Relaxed structures from a DFT study of the (10-15)[1-210] symmetric tilt grain boundary in hcp Zr

They can include metastable forms and reference structures, such as a clean host or a free molecule. Learned potentials proposed many of the starting structures, and made any amorphous part.

One form of the boundary (Zr52), relaxed in r2SCAN:
{"group": "P2_1", "cell": {"a": 3.245, "b": 25.176, "c": 15.055, "beta": 96.19}, "sites": [["Zr", "2a", 0.0004, 0.536, 0.2661], ["Zr", "2a", 0.0171, 0.885, 0.9076], ["Zr", "2a", 0.0388, 0.7731, 0.9701], ["Zr", "2a", 0.0696, 0.0718, 0.03], ["Zr", "2a", 0.1002, 0.1725, 0.2021], ["Zr", "2a", 0.1091, 0.96, 0.0925], ["Zr", "2a", 0.1273, 0.4632, 0.4396], ["Zr", "2a", 0.1288, 0.3443, 0.3805], ["Zr", "2a", 0.159, 0.2743, 0.5641], ["Zr", "2a", 0.1647, 0.6726, 0.3229], ["Zr", "2a", 0.223, 0.2271, 0.8483], ["Zr", "2a", 0.2468, 0.1723, 0.5016], ["Zr", "2a", 0.2494, 0.0007, 0.3808], ["Zr", "2a", 0.2644, 0.8091, 0.2663], ["Zr", "2a", 0.2718, 0.6106, 0.6346], ["Zr", "2a", 0.2776, 0.419, 0.7355], ["Zr", "2a", 0.3121, 0.8817, 0.4398], ["Zr", "2a", 0.3553, 0.5484, 0.7941], ["Zr", "2a", 0.3672, 0.7343, 0.6344], ["Zr", "2a", 0.3765, 0.6177, 0.1515], ["Zr", "2a", 0.3905, 0.3519, 0.9072], ["Zr", "2a", 0.4082, 0.0705, 0.5643], ["Zr", "2a", 0.4387, 0.7965, 0.7941], ["Zr", "2a", 0.4594, 0.926, 0.7356], ["Zr", "2a", 0.4825, 0.493, 0.0926], ["Zr", "2a", 0.4898, 0.6725, 0.9811]]}

One form of the boundary (Zr58), relaxed in r2SCAN:
{"group": "P2_1", "cell": {"a": 3.245, "b": 28.047, "c": 15.055, "beta": 96.19}, "sites": [["Zr", "2a", 0.0118, 0.5677, 0.6146], ["Zr", "2a", 0.0386, 0.2607, 0.5639], ["Zr", "2a", 0.0448, 0.6625, 0.6722], ["Zr", "2a", 0.0597, 0.9374, 0.5431], ["Zr", "2a", 0.0966, 0.8406, 0.6019], ["Zr", "2a", 0.0967, 0.3955, 0.7487], ["Zr", "2a", 0.1139, 0.5048, 0.8066], ["Zr", "2a", 0.1248, 0.1053, 0.6636], ["Zr", "2a", 0.1673, 0.6508, 0.9684], ["Zr", "2a", 0.1709, 0.012, 0.7397], ["Zr", "2a", 0.1711, 0.3063, 0.2136], ["Zr", "2a", 0.1868, 0.3354, 0.918], ["Zr", "2a", 0.2079, 0.7647, 0.9672], ["Zr", "2a", 0.2213, 0.212, 0.8784], ["Zr", "2a", 0.2307, 0.4755, 0.0947], ["Zr", "2a", 0.2714, 0.5991, 0.1501], ["Zr", "2a", 0.3138, 0.8762, 0.9037], ["Zr", "2a", 0.3173, 0.9351, 0.0757], ["Zr", "2a", 0.3233, 0.0501, 0.0174], ["Zr", "2a", 0.34, 0.4151, 0.2712], ["Zr", "2a", 0.3757, 0.6934, 0.2984], ["Zr", "2a", 0.3796, 0.1002, 0.1962], ["Zr", "2a", 0.3829, 0.7947, 0.2475], ["Zr", "2a", 0.4299, 0.5304, 0.4481], ["Zr", "2a", 0.4332, 0.2491, 0.384], ["Zr", "2a", 0.4401, 0.6539, 0.4935], ["Zr", "2a", 0.472, 0.211, 0.1775], ["Zr", "2a", 0.4748, 0.9715, 0.3699], ["Zr", "2a", 0.4797, 0.8594, 0.4217]]}

One form of the boundary (Zr52), relaxed in r2SCAN:
{"group": "P2_1", "cell": {"a": 3.245, "b": 25.176, "c": 15.055, "beta": 96.19}, "sites": [["Zr", "2a", 0.01, 0.2095, 0.0189], ["Zr", "2a", 0.0169, 0.0301, 0.9071], ["Zr", "2a", 0.0425, 0.463, 0.2646], ["Zr", "2a", 0.0618, 0.3336, 0.206], ["Zr", "2a", 0.0951, 0.6077, 0.436], ["Zr", "2a", 0.11, 0.889, 0.0926], ["Zr", "2a", 0.1239, 0.1549, 0.8483], ["Zr", "2a", 0.1372, 0.2714, 0.3654], ["Zr", "2a", 0.1451, 0.0856, 0.2058], ["Zr", "2a", 0.1875, 0.4188, 0.5605], ["Zr", "2a", 0.2241, 0.956, 0.2643], ["Zr", "2a", 0.2332, 0.1477, 0.3656], ["Zr", "2a", 0.2335, 0.346, 0.7339], ["Zr", "2a", 0.2444, 0.7098, 0.4984], ["Zr", "2a", 0.2481, 0.5378, 0.6196], ["Zr", "2a", 0.2765, 0.7643, 0.1514], ["Zr", "2a", 0.3425, 0.2094, 0.6772], ["Zr", "2a", 0.3445, 0.8115, 0.4356], ["Zr", "2a", 0.3683, 0.8813, 0.6191], ["Zr", "2a", 0.3723, 0.0004, 0.5601], ["Zr", "2a", 0.3903, 0.4971, 0.9077], ["Zr", "2a", 0.3972, 0.7095, 0.7979], ["Zr", "2a", 0.4309, 0.6089, 0.9702], ["Zr", "2a", 0.4608, 0.3102, 0.0301], ["Zr", "2a", 0.4836, 0.4221, 0.0926], ["Zr", "2a", 0.4977, 0.073, 0.7337]]}

One form of the boundary (Zr54), relaxed in r2SCAN:
{"group": "P2_1", "cell": {"a": 3.245, "b": 26.136, "c": 15.055, "beta": 96.19}, "sites": [["Zr", "2a", 0.0089, 0.3145, 0.9641], ["Zr", "2a", 0.0186, 0.0255, 0.1754], ["Zr", "2a", 0.0233, 0.672, 0.9928], ["Zr", "2a", 0.0719, 0.7106, 0.7035], ["Zr", "2a", 0.0879, 0.9234, 0.2495], ["Zr", "2a", 0.103, 0.4843, 0.1036], ["Zr", "2a", 0.1097, 0.6133, 0.1602], ["Zr", "2a", 0.1468, 0.1025, 0.3604], ["Zr", "2a", 0.1706, 0.7548, 0.3469], ["Zr", "2a", 0.1767, 0.4303, 0.2819], ["Zr", "2a", 0.2219, 0.963, 0.5288], ["Zr", "2a", 0.2229, 0.2706, 0.4698], ["Zr", "2a", 0.2512, 0.8625, 0.5872], ["Zr", "2a", 0.2615, 0.3102, 0.2613], ["Zr", "2a", 0.2636, 0.5642, 0.4541], ["Zr", "2a", 0.2959, 0.674, 0.508], ["Zr", "2a", 0.3117, 0.1476, 0.6687], ["Zr", "2a", 0.3233, 0.0329, 0.7245], ["Zr", "2a", 0.3516, 0.3707, 0.5937], ["Zr", "2a", 0.3606, 0.5025, 0.6379], ["Zr", "2a", 0.3762, 0.8758, 0.8823], ["Zr", "2a", 0.4109, 0.2215, 0.8441], ["Zr", "2a", 0.4115, 0.3284, 0.7869], ["Zr", "2a", 0.4399, 0.7519, 0.8874], ["Zr", "2a", 0.4585, 0.0629, 0.0084], ["Zr", "2a", 0.4832, 0.9332, 0.0646], ["Zr", "2a", 0.4908, 0.1307, 0.1815]]}

One form of the boundary (Zr52), relaxed in r2SCAN:
{"group": "P2_1", "cell": {"a": 3.245, "b": 25.168, "c": 15.055, "beta": 96.19}, "sites": [["Zr", "2a", 0.0325, 0.2029, 0.4623], ["Zr", "2a", 0.0387, 0.419, 0.33], ["Zr", "2a", 0.0521, 0.8166, 0.745], ["Zr", "2a", 0.0558, 0.5663, 0.5085], ["Zr", "2a", 0.0914, 0.0002, 0.8621], ["Zr", "2a", 0.1249, 0.6552, 0.8654], ["Zr", "2a", 0.1342, 0.3766, 0.6176], ["Zr", "2a", 0.1504, 0.499, 0.6754], ["Zr", "2a", 0.1699, 0.6036, 0.1973], ["Zr", "2a", 0.1864, 0.8487, 0.0255], ["Zr", "2a", 0.1894, 0.7132, 0.0624], ["Zr", "2a", 0.2145, 0.2011, 0.7552], ["Zr", "2a", 0.2342, 0.3075, 0.8063], ["Zr", "2a", 0.2808, 0.0402, 0.1555], ["Zr", "2a", 0.2818, 0.9162, 0.2063], ["Zr", "2a", 0.2959, 0.4617, 0.9656], ["Zr", "2a", 0.3569, 0.7682, 0.3819], ["Zr", "2a", 0.3701, 0.0982, 0.9826], ["Zr", "2a", 0.3771, 0.2652, 0.0937], ["Zr", "2a", 0.3857, 0.1117, 0.3303], ["Zr", "2a", 0.4081, 0.0241, 0.6757], ["Zr", "2a", 0.4093, 0.3962, 0.1395], ["Zr", "2a", 0.4311, 0.9562, 0.5009], ["Zr", "2a", 0.443, 0.826, 0.5574], ["Zr", "2a", 0.4506, 0.6406, 0.3888], ["Zr", "2a", 0.4543, 0.2199, 0.2851]]}

The cleaved cell (Zr52, net moment 1 μB), relaxed in r2SCAN:
52
Lattice="3.2451 0 0 1.6225 14.967 0 0 0 38.176" pbc="T T F"
Zr 1.541 5.005 6.713
Zr 1.544 0.486 7.595
Zr 3.155 7.646 7.681
Zr 3.161 10.819 8.378
Zr 3.165 3.016 8.526
Zr 1.532 5.752 9.538
Zr 1.542 13.438 9.463
Zr 1.538 8.824 10.199
Zr 1.543 1.045 10.562
Zr 3.167 11.361 11.354
Zr 3.151 3.801 11.452
Zr 3.158 6.718 12.216
Zr 1.56 13.896 12.486
Zr 3.164 1.715 13.356
Zr 1.523 9.257 13.405
Zr 1.503 4.508 14.15
Zr 3.199 11.915 14.402
Zr 3.024 6.996 15.29
Zr 3.19 14.717 15.28
Zr 3.21 2.382 16.243
Zr 3.05 9.83 16.354
Zr 1.622 4.922 17.182
Zr 1.588 12.649 17.218
Zr 3.789 7.54 18.205
Zr 1.657 0.451 18.259
Zr 1.67 10.248 19.145
Zr 3.369 3.111 19.274
Zr 3.302 12.857 20.065
Zr 1.914 5.781 20.255
Zr 0.069 0.509 21.035
Zr 3.336 8.438 21.201
Zr 1.721 3.163 22.008
Zr 1.718 11.075 22.186
Zr 3.429 5.799 22.98
Zr 3.341 13.688 23.149
Zr 1.737 8.436 23.962
Zr 3.355 1.364 24.067
Zr 3.355 11.053 24.939
Zr 1.758 4.012 25.042
Zr 1.725 13.673 25.88
Zr 3.357 6.655 25.995
Zr 1.731 1.384 26.78
Zr 1.734 9.266 27.106
Zr 3.361 3.931 27.8
Zr 3.358 11.868 28.111
Zr 1.738 6.599 28.738
Zr 1.739 14.642 28.922
Zr 3.357 9.203 29.766
Zr 1.74 2.323 29.873
Zr 3.364 4.968 30.718
Zr 1.734 12.03 30.704
Zr 3.358 14.549 31.463

The cleaved cell (Zr52, net moment 0.9 μB), relaxed in r2SCAN under constraints:
52
Lattice="3.2451 0 0 1.6225 14.967 0 0 0 38.176" pbc="T T F"
Zr 1.374 7.586 7.086
Zr 3.006 14.338 7.272
Zr 2.997 5.009 7.9
Zr 1.38 11.839 7.972
Zr 1.39 2.141 8.805
Zr 2.995 9.183 9.073
Zr 4.634 14.545 9.824
Zr 1.378 6.527 10.014
Zr 3.008 11.852 10.629
Zr 3.019 3.87 10.792
Zr 1.364 9.25 11.79
Zr 1.398 1.345 11.958
Zr 2.979 6.571 12.747
Zr 4.639 13.627 12.831
Zr 1.392 3.949 13.626
Zr 2.953 11.008 13.838
Zr 3.04 1.383 14.695
Zr 1.323 8.384 14.779
Zr 3.04 13.578 15.528
Zr 3.046 5.695 15.72
Zr 1.196 10.982 16.606
Zr 1.487 3.081 16.923
Zr 3.071 0.448 17.511
Zr 2.846 8.442 17.48
Zr 1.46 5.473 18.487
Zr 2.592 12.697 18.67
Zr 1.625 0.283 20.045
Zr 3.242 3.025 20.045
Zr 3.232 7.507 20.05
Zr 1.612 10.135 20.042
Zr 3.892 12.7 21.425
Zr 1.77 5.469 21.602
Zr 0.177 0.449 22.579
Zr 3.654 8.446 22.611
Zr 1.758 3.082 23.168
Zr 2.053 10.984 23.481
Zr 3.436 5.699 24.369
Zr 3.452 13.58 24.562
Zr 1.923 8.387 25.312
Zr 0.204 1.385 25.395
Zr 3.542 11.01 26.251
Zr 1.915 3.959 26.426
Zr 1.855 13.538 27.374
Zr 3.545 6.569 27.486
Zr 1.828 1.266 28.118
Zr 1.882 9.269 28.373
Zr 3.518 3.897 29.132
Zr 3.477 11.828 29.391
Zr 1.921 6.566 30.156
Zr 1.863 14.709 30.232
Zr 3.534 9.057 30.921
Zr 1.909 2.284 31.09

The cleaved cell (Zr52, net moment 1.2 μB), relaxed in r2SCAN under constraints:
52
Lattice="3.2451 0 0 1.6225 14.967 0 0 0 38.176" pbc="T T F"
Zr 3.001 10.221 7.105
Zr 3.01 2.026 7.27
Zr 1.375 7.639 7.935
Zr 3.013 14.493 8.027
Zr 2.993 4.791 8.841
Zr 1.383 11.829 9.088
Zr 1.377 2.214 9.818
Zr 2.998 9.173 10.029
Zr 4.633 14.501 10.697
Zr 1.375 6.52 10.847
Zr 3.013 11.883 11.797
Zr 3.018 3.969 11.928
Zr 1.367 9.223 12.762
Zr 1.4 1.319 12.92
Zr 2.975 6.596 13.681
Zr 4.644 13.671 13.82
Zr 1.392 3.943 14.67
Zr 2.953 11.008 14.826
Zr 3.04 1.383 15.683
Zr 1.323 8.384 15.767
Zr 3.04 13.578 16.516
Zr 3.046 5.695 16.708
Zr 1.196 10.982 17.594
Zr 1.487 3.081 17.911
Zr 3.071 0.448 18.499
Zr 2.846 8.442 18.468
Zr 1.46 5.473 19.475
Zr 2.592 12.697 19.658
Zr 1.625 0.283 21.032
Zr 3.242 3.025 21.033
Zr 3.232 7.507 21.038
Zr 1.612 10.135 21.03
Zr 3.892 12.7 22.413
Zr 1.77 5.469 22.59
Zr 0.177 0.449 23.566
Zr 3.654 8.446 23.599
Zr 1.758 3.082 24.156
Zr 2.053 10.984 24.469
Zr 3.436 5.699 25.357
Zr 3.452 13.58 25.55
Zr 1.923 8.387 26.3
Zr 0.204 1.385 26.383
Zr 3.542 11.01 27.239
Zr 1.915 3.959 27.414
Zr 1.862 13.583 28.224
Zr 3.553 6.617 28.355
Zr 1.858 1.32 29.074
Zr 1.902 9.273 29.304
Zr 3.513 3.955 30.13
Zr 3.492 12 30.279
Zr 1.912 6.468 30.897
Zr 1.877 14.65 31.071
